Relaxed surfaces of SiIr2 (Fm-3m)

Miller indices refer to the conventional cell with roughly a = 5.6 Å. A slab's termination, or an adsorbate's site, needn't be the most stable one. Unless it was free, the lattice is the bulk crystal's, which may come from another functional.

A (111) slab (6 Ir and 3 Si atoms), relaxed in r2SCAN:
9
Lattice="3.9667 0 0 -1.9834 3.4353 0 0 0 22.417" pbc="T T F"
Ir 1.983 1.145 7.246
Si 0 0 8.002
Ir 0 2.29 8.806
Ir 0 0 10.435
Si 0 2.29 11.209
Ir 1.983 1.145 11.982
Ir 0 2.29 13.611
Si 1.983 1.145 14.415
Ir 0 0 15.171

A (111) slab with H2O added as an adsorbate (2 H, 18 Ir, 1 O and 9 Si atoms), relaxed in r2SCAN with the first 15 atoms held:
30
Lattice="0 6.8706 0 -5.9501 3.4353 0 0 0 22.417" pbc="T T F"
Ir -1.983 1.145 5.996
Ir -3.967 4.58 5.996
Ir 0 4.58 5.996
Si 0 0 6.752
Si -1.983 3.435 6.752
Si -3.967 6.871 6.752
Ir -3.967 2.29 7.556
Ir 0 2.29 7.556
Ir -1.983 5.725 7.556
Ir 0 0 9.185
Ir -1.983 3.435 9.185
Ir -3.967 6.871 9.185
Si -3.967 2.29 9.959
Si 0 2.29 9.959
Si -1.983 5.725 9.959
Ir -3.973 4.579 10.73
Ir -5.947 8.018 10.727
Ir -1.987 8.011 10.73
Ir -3.962 2.294 12.361
Ir -0.018 2.31 12.362
Ir -1.975 5.7 12.362
Si -1.984 1.153 13.155
Si -3.96 4.577 13.156
Si -5.933 8.025 13.165
Ir 0 0.019 13.907
Ir -3.951 6.861 13.908
Ir -1.958 3.448 13.988
H -3.933 3.169 15.776
H -3.086 1.897 15.866
O -3.017 2.866 15.919

A (111) slab with NH3 added as an adsorbate (3 H, 18 Ir, 1 N and 9 Si atoms), relaxed in r2SCAN with the first 15 atoms held:
31
Lattice="0 6.8706 0 -5.9501 3.4353 0 0 0 22.417" pbc="T T F"
Ir -1.983 1.145 5.996
Ir -3.967 4.58 5.996
Ir 0 4.58 5.996
Si 0 0 6.752
Si -1.983 3.435 6.752
Si -3.967 6.871 6.752
Ir -3.967 2.29 7.556
Ir 0 2.29 7.556
Ir -1.983 5.725 7.556
Ir 0 0 9.185
Ir -1.983 3.435 9.185
Ir -3.967 6.871 9.185
Si -3.967 2.29 9.959
Si 0 2.29 9.959
Si -1.983 5.725 9.959
Ir -1.984 1.151 10.733
Ir -3.965 4.584 10.731
Ir 0 4.576 10.727
Ir 0 2.282 12.368
Ir -1.957 5.734 12.365
Ir -3.993 9.167 12.365
Si -1.981 1.151 13.161
Si -0.001 4.54 13.162
Si -3.972 4.58 13.159
Ir -2.006 3.443 13.909
Ir -3.944 6.872 13.908
Ir -0.008 6.83 13.969
H -5.787 5.398 15.69
N -5.887 4.397 15.863
H -0.791 0.806 16.386
H -5.092 4.084 16.408
